Relaxed structures: In3Zr on amorphous HfO2

The learned potential PET-MAD made the oxide and the electrode by melting and quenching. DFT then relaxed the atoms toward forces of 0.1 eV/Å.

A periodic stack of oxide and electrode (Hf42In36O84Zr12), relaxed in r2SCAN:
174
Lattice="10.5 0 0 0 10.5 0 0 0 26.4187" pbc="T T T"
O 6.655 1.039 0.053
O 3.308 3.934 0.073
O 9.361 0.286 0.17
Hf 2.524 2.013 0.275
O 1.289 5.965 0.44
O 8.205 3.521 0.566
Hf 5.555 7.086 0.621
Hf 5.085 10.425 0.643
Hf 6.239 2.954 0.671
O 3.958 8.699 0.88
O 1.111 8.553 0.971
O 3.741 6.306 1.118
O 6.595 8.912 1.078
O 9.449 5.582 1.264
O 4.431 1.869 1.388
O 9.172 8.35 1.358
O 1.868 0.608 1.614
Hf 10.17 3.715 1.688
Hf 10.352 10.107 1.752
O 7.013 6.331 1.873
O 1.754 3.172 1.989
Hf 0.174 6.977 2.103
O 5.264 4.146 2.247
Hf 3.305 4.626 2.179
O 10.052 1.757 2.362
O 6.865 2.299 2.608
O 5.085 10.392 2.691
Hf 7.584 8.26 2.844
O 8.483 10.225 2.843
O 0.571 5.115 3.155
O 1.986 7.599 3.239
Hf 3.642 8.953 3.154
Hf 6.885 4.677 3.446
O 5.273 7.863 3.358
Hf 1.708 1.6 3.466
Hf 5.111 1.779 3.561
O 8.762 3.759 3.606
Hf 8.454 1.518 3.725
O 9.264 7.352 3.674
O 0.643 10.214 3.717
O 3.364 2.895 3.89
O 3.414 5.479 3.943
O 3.268 0.399 4.273
O 6.996 6.266 4.577
O 6.606 1.069 4.839
O 0.502 2.446 4.783
O 5.703 3.722 4.775
O 7.298 8.787 4.802
Hf 0.062 4.348 4.96
Hf 2.319 6.82 5.174
O 3.512 8.515 5.18
O 9.055 0.647 5.46
Hf 0.058 9.639 5.549
Hf 3.879 4.131 5.599
Hf 5.562 7.575 5.557
O 0.49 7.657 5.603
O 1.815 4.865 5.803
Hf 8.629 7.081 5.765
O 9.303 5.28 6.115
O 4.274 6.115 6.131
Hf 7.362 10.225 6.222
Hf 3.619 10.496 6.306
O 3.943 2.057 6.491
O 5.404 9.583 6.454
O 1.516 10.373 6.601
O 9.013 8.961 6.724
O 6.973 7.275 6.915
In 2.737 7.583 8.395
Zr 3.674 2.306 8.578
In 0.642 2.798 8.738
Zr 1.625 10.42 8.689
In 4.478 5.111 8.973
In 6.904 0.75 9.163
In 8.495 8.748 9.392
In 4.226 9.967 9.795
In 8.459 3.086 9.95
In 6.563 6.535 10.214
In 1.833 4.919 10.287
In 0.671 8.173 10.443
In 9.267 5.774 10.742
In 10.107 0.629 10.766
In 5.548 2.632 10.9
In 2.402 1.651 11.315
Zr 3.609 7.251 11.264
In 6.287 9.383 11.62
In 0.001 3.289 12.46
Zr 7.939 1.226 12.67
In 7.199 4.246 12.696
Zr 3.541 4.199 12.751
Zr 0.801 6.465 12.848
In 2.469 9.485 12.809
In 9.407 9.048 12.897
In 5.912 6.877 13.23
In 4.864 1.262 13.569
Zr 1.614 1.41 14.36
Zr 3.239 6.955 14.52
In 8.722 6.63 14.568
Zr 6.812 9.504 14.612
In 1.454 4.488 15.017
Zr 8.871 3.564 15.052
In 5.438 4.559 15.213
In 0.829 8.585 15.356
In 9.39 0.479 15.504
In 6.732 1.744 16.249
In 3.63 2.629 16.319
In 4.428 10.185 16.261
In 5.357 7.341 16.533
In 8.026 8.185 17.03
In 0.248 2.809 17.194
In 7.507 5.05 17.191
Zr 10.35 6.064 17.327
Zr 2 0.422 17.64
In 2.947 5.086 17.743
In 2.61 7.959 17.652
In 10.127 9.408 18.276
O 10.087 6.153 19.385
O 2.463 0.983 19.533
O 6.856 4.632 19.579
Hf 7.987 6.252 20.024
O 7.259 8.036 19.995
Hf 0.957 2.26 20.221
O 5.191 10.192 20.333
O 1.466 4.145 20.484
O 9.655 2.025 20.765
O 4.315 2.945 20.997
Hf 3.838 0.842 21.061
Hf 0.684 5.986 21.152
Hf 6.004 4.123 21.294
Hf 6.599 9.262 21.387
O 8.663 9.952 21.475
O 6.646 5.979 21.733
O 9.197 5.959 21.7
O 2.698 6.082 21.713
O 2.019 1.976 21.978
O 2.744 9.733 22.029
O 7.557 3.252 22.123
Hf 2.817 3.964 22.172
O 0.756 7.8 22.199
O 6.613 0.716 22.342
Hf 8.578 1.338 22.282
O 4.976 8.085 22.476
Hf 2.924 7.822 22.8
O 4.685 4.7 22.902
O 0.644 4.777 22.895
Hf 9.696 8.897 22.936
O 7.646 8.262 23.011
O 4.234 1.049 23.109
Hf 8.909 4.573 23.146
O 0.011 0.245 23.32
Hf 6.308 6.939 23.59
O 9.489 2.725 23.662
Hf 2.505 0.301 23.808
O 2.663 3.665 24.164
O 7.295 5.185 24.176
O 8.121 0.567 24.347
Hf 5.932 0.948 24.29
O 2.256 6.458 24.494
O 2.604 8.928 24.552
O 9.515 8.608 24.844
Hf 4.513 4.552 24.921
O 9.662 5.298 24.941
O 5.637 2.872 25.02
Hf 1.143 4.866 25.025
O 4.777 6.691 25.041
Hf 9.978 1.408 25.055
O 5.945 9.598 25.079
O 1.401 1.025 25.31
O 3.846 0.758 25.579
O 7.243 7.304 25.646
Hf 7.959 9.352 25.838
O 0.427 3.133 26.201
Hf 8.059 5.493 26.215
Hf 2.474 7.577 26.273
O 6.006 4.965 26.399

A periodic stack of oxide and electrode (Hf42In36O84Zr12), relaxed in r2SCAN:
174
Lattice="10.5 0 0 0 10.5 0 0 0 26.3378" pbc="T T T"
O 8.778 4.273 0.035
O 0.12 8.916 0.089
Hf 0.514 0.401 0.176
O 4.991 3.381 0.182
O 8.787 0.336 0.362
O 2.565 7.383 0.444
O 6.848 9.215 0.482
Hf 4.197 5.611 0.62
O 8.784 7.234 0.584
O 6.335 5.466 0.691
Hf 7.121 3.571 1.042
Hf 3.283 2.685 1.149
Hf 0.512 7.218 1.051
O 4.433 0.68 1.326
Hf 6.847 7.317 1.265
O 6.715 1.552 1.614
O 1.907 10.044 1.58
O 1.243 3.185 1.663
O 4.841 7.321 1.676
Hf 3.604 9.018 1.661
O 0.003 0.771 2.175
O 3.646 4.545 2.183
O 8.759 3.033 2.447
Hf 8.556 0.962 2.538
O 0.202 5.793 2.482
O 10.05 8.309 2.701
O 6.251 3.915 2.953
O 7.319 6.735 3.142
O 2.222 8.025 3.074
Hf 5.437 0.925 3.177
O 3.814 2.223 3.193
O 7.079 10.067 3.191
Hf 0.763 9.783 3.338
Hf 0.386 3.933 3.363
O 4.362 9.71 3.452
Hf 9.433 6.856 3.993
Hf 4.102 4.052 4.135
O 2.054 4.71 4.282
O 7.78 1.715 4.409
O 9.296 4.829 4.351
O 9.518 10.442 4.43
Hf 7.565 3.726 4.483
O 4.458 6.027 4.527
Hf 2.335 6.771 4.609
O 0.414 2.39 4.734
O 2.068 10.451 4.766
Hf 6.291 6.843 4.906
O 0.486 7.146 5.12
O 8.177 7.941 5.181
Hf 7.452 9.799 5.193
O 5.563 0.611 5.287
O 5.675 3.324 5.306
Hf 3.932 9.607 5.5
O 5.764 8.605 5.677
Hf 1.884 1.581 5.944
O 3.301 3.038 5.946
O 7.119 5.421 5.913
Hf 9.345 1.511 6.029
O 3.089 7.942 5.968
O 8.39 3.206 6.483
Hf 4.926 2.07 6.636
O 8.107 0.193 6.827
O 3.51 0.58 6.856
O 0.443 1.281 7.161
Zr 7.913 4.676 7.844
In 10.35 6.533 8.092
In 5.632 3.063 9.248
In 2.478 6.705 9.347
In 8.056 10.25 9.294
In 10.42 3.709 9.482
In 8.124 7.389 9.921
In 2.853 3.904 10.271
In 5.772 5.741 10.275
In 0.601 9.004 10.521
In 5.669 0.558 10.696
In 9.947 1.127 10.909
In 3.548 9.034 10.864
In 7.916 3.576 10.995
In 10.497 5.992 11.288
In 2.476 1.07 12.006
Zr 5.101 3.353 12.41
In 7.723 9.129 12.44
Zr 0.533 3.349 12.647
In 2.722 5.894 12.575
Zr 7.905 6.014 12.716
In 5.083 7.549 12.871
Zr 7.72 1.504 13.221
In 10.394 8.177 13.304
In 4.897 0.325 13.602
In 0.219 0.587 14.214
Zr 2.528 8.992 14.41
In 3.115 3.667 14.841
In 5.888 5.336 14.83
Zr 0.604 5.633 14.808
In 8.826 3.7 15.009
Zr 5.969 2.399 15.443
In 8.333 7.168 15.366
Zr 5.709 8.755 15.619
In 8.28 0.122 15.858
In 3.396 6.593 15.912
In 3.324 0.814 16.152
In 0.569 8.012 16.641
In 1.076 3.296 16.984
Zr 0.635 0.235 17.551
In 6.79 4.112 17.634
In 9.524 5.538 17.65
In 5.735 6.75 17.827
In 5.927 0.36 17.86
In 3.438 8.945 17.951
Zr 8.212 8.503 18.064
In 8.888 2.212 18.182
Zr 4.074 2.816 18.326
O 0.716 0.009 19.555
O 3.397 4.45 19.605
O 1.218 6.699 19.652
Hf 1.451 4.773 19.845
O 3.5 1.601 19.928
O 8.663 8.576 20.05
O 5.715 3.107 20.1
Hf 0.376 8.471 20.143
O 1.023 2.757 20.581
Hf 5.066 5.137 20.573
O 4.523 7.052 20.678
Hf 1.888 0.964 20.931
Hf 5.31 1.196 20.931
O 7.491 0.967 20.994
O 9.501 4.321 20.952
Hf 7.739 3.058 21.13
O 5.731 9.676 21.177
O 7.01 5.035 21.308
Hf 3.989 8.734 21.442
O 1.906 9.162 21.475
Hf 8.801 6.137 21.711
O 10.377 7.34 21.785
Hf 7.841 9.602 21.777
O 1.729 4.865 21.913
O 9.828 9.809 21.998
O 3.667 0.505 22.159
Hf 0.266 3.415 22.416
O 7.343 7.517 22.354
O 6.136 2.473 22.496
O 4.551 5.226 22.586
O 1.326 1.624 22.821
O 8.955 2.458 22.804
O 4.553 8.189 23.297
Hf 0.461 8.734 23.317
O 9.272 5.219 23.357
Hf 5.92 6.584 23.541
Hf 2.696 5.111 23.711
O 1.897 7.072 23.804
O 3.582 3.175 23.877
O 7.638 10.167 23.987
Hf 2.932 1.196 24.051
O 1.041 3.989 24.194
Hf 5.577 3.147 24.258
O 6.738 4.845 24.315
O 9.508 7.731 24.288
O 2.139 9.733 24.323
Hf 8.738 1.386 24.49
O 10.112 10.338 24.575
O 4.873 1.109 24.671
Hf 3.252 8.133 24.898
O 4.258 6.219 24.953
Hf 8.626 5.889 25.144
O 7.043 7.298 25.122
O 7.086 2.177 25.465
O 10.214 2.168 25.628
Hf 8.618 9.002 25.594
O 0.178 5.891 25.935
O 2.265 1.575 26.008
O 4.372 9.31 26.089
Hf 5.875 0.392 26.247
Hf 0.559 3.933 26.158
O 2.609 4.466 26.158

A periodic stack of oxide and electrode (Hf42In36O84Zr12), relaxed in r2SCAN:
174
Lattice="10.5 0 0 0 10.5 0 0 0 26.6644" pbc="T T T"
Hf 3.29 8.92 0.026
Hf 5.76 1.464 0.084
Hf 8.33 9.205 0.157
Hf 5.608 6.412 0.384
O 9.775 7.744 0.503
O 1.997 0.039 0.594
O 4.534 10.327 0.931
O 1.639 5.257 1.104
O 6.822 8.159 1.065
O 7.204 0.355 1.181
O 1.785 7.8 1.183
O 7.125 5.364 1.28
O 9.618 4.696 1.428
O 4.199 5.154 1.532
O 4.312 7.761 1.541
O 10.433 2.013 1.596
O 2.56 2.814 1.669
O 5.011 2.202 1.835
O 9.526 9.887 1.813
Hf 2.935 0.726 2.347
Hf 0.682 3.775 2.37
Hf 2.917 6.542 2.431
Hf 5.909 9.406 2.422
Hf 8.648 1.171 2.533
Hf 0.061 8.29 2.512
O 7.856 2.962 2.72
Hf 4.371 3.631 2.976
O 1.58 9.828 3.033
Hf 7.989 4.955 3.111
O 9.056 6.916 3.203
O 1.201 6.778 3.528
O 4.321 10.249 3.493
O 2.375 4.447 3.61
O 5.848 4.844 3.602
O 7.36 10.435 3.615
O 9.963 3.953 4.033
O 5.846 8.197 3.982
O 2.153 1.617 4.099
O 3.658 6.782 4.315
O 9.642 1.058 4.466
O 10.18 8.916 4.526
O 4.628 2.631 4.729
Hf 1.11 10.361 4.927
O 7.625 5.794 5.056
Hf 1.965 5.843 5.202
Hf 9.051 7.254 5.221
Hf 4.641 9.167 5.298
Hf 5.452 5.83 5.392
Hf 7.921 0.01 5.502
Hf 9.897 2.75 5.713
Hf 2.737 2.84 5.74
O 2.686 9.474 5.665
O 3.614 4.793 5.843
O 7.819 2.103 5.94
O 5.905 0.178 5.988
O 0.211 6.521 6.15
O 7.931 8.623 6.051
O 1.084 4.103 6.156
O 1.004 1.533 6.396
Hf 5.784 2.286 6.378
O 5.118 7.532 6.462
O 5.963 4.329 6.78
O 3.872 2.087 7.124
Zr 0.339 5.458 7.961
In 9.044 9.592 8.287
In 8.859 3.265 8.514
Zr 0.764 0.956 8.571
In 4.926 7.71 8.589
Zr 5.872 4.532 8.897
In 1.343 8.208 8.887
In 8.416 6.647 9.254
In 3.058 5.531 9.399
In 3.51 10.04 9.412
In 3.398 2.504 9.493
In 6.41 1.778 9.751
In 6.879 9.362 10.092
In 0.741 3.561 10.32
In 9.245 1.598 10.881
In 10.19 9.389 11.007
Zr 7.945 4.478 11.223
Zr 5.663 6.766 11.23
Zr 0.902 6.356 11.564
Zr 1.885 0.862 11.677
Zr 4.752 3.884 11.803
In 2.949 8.442 11.9
In 4.862 0.761 12.253
In 8.524 7.274 12.407
Zr 7.823 10.358 12.801
In 1.78 3.631 13.002
In 7.226 2.705 13.615
In 6.411 5.497 13.818
In 5.517 8.494 13.8
Zr 0.338 8.686 13.845
Zr 3.32 6.116 13.876
In 10.401 1.256 14.228
In 0.041 5.718 14.454
In 2.825 10.313 14.576
In 4.306 3.314 14.862
Zr 5.768 0.64 15.194
In 8.297 9.658 15.647
In 8.164 5.268 16.241
In 2.179 7.639 16.219
In 10.301 3.257 16.316
In 2.223 4.594 16.418
In 5.263 6.116 16.489
In 7.57 2.304 16.679
In 9.759 7.563 16.804
In 4.786 8.927 16.859
In 0.637 10.344 16.865
In 3.619 1.471 17.049
In 3.957 4.73 18.731
Hf 2.568 1.436 19.793
Hf 0.568 9.355 19.811
O 0.247 7.378 19.894
O 2.587 9.735 19.982
O 2.764 3.314 20.346
O 0.683 0.972 20.411
O 9.052 3.141 20.416
O 4.434 1.048 20.492
O 7.149 6.131 20.462
O 9.242 9.781 20.539
O 3.944 5.785 20.631
O 5.763 8.516 20.702
O 6.138 3.575 20.848
O 7.383 0.918 20.882
Hf 7.844 4.49 21.227
Hf 9.37 1.409 21.265
Hf 4.174 9.635 21.263
Hf 5.552 6.598 21.58
Hf 5.822 1.871 21.738
Hf 0.076 6.918 21.743
Hf 7.595 9.406 21.707
Hf 3.022 4.441 22.009
O 1.001 8.617 22.154
O 1.378 5.532 22.439
O 8.898 7.835 22.445
O 2.906 0.352 22.559
O 9.36 5.282 22.623
O 5.727 10.371 22.604
O 3.858 8.398 22.839
O 4.287 2.871 22.932
O 6.825 5.301 22.902
O 8.491 0.162 23.036
O 9.621 2.475 23.021
O 6.47 7.842 23.049
O 4.4 5.447 23.11
O 1.791 3.11 23.179
O 6.828 2.645 23.472
Hf 2.133 9.248 23.646
Hf 0.183 4.136 23.841
Hf 8.034 6.685 23.922
Hf 2.923 1.68 24.125
Hf 5.527 4.216 24.211
Hf 5.613 9.179 24.358
Hf 8.306 1.601 24.459
O 1.245 0.371 24.568
O 3.751 10.092 24.965
O 7.713 8.295 25.132
O 6.543 0.272 25.248
O 9.584 5.798 25.218
O 1.589 5.019 25.268
O 1.821 8.006 25.293
O 9.65 3.097 25.429
O 6.934 5.529 25.404
O 4.388 2.523 25.529
O 4.854 7.875 25.731
O 1.851 2.513 25.759
O 4.498 5.08 25.789
O 9.257 0.361 25.876
O 7.193 2.805 26.192
Hf 0.759 6.603 26.331
Hf 0.559 1.132 26.392
Hf 2.932 4.042 26.547
Hf 8.383 4.456 26.505
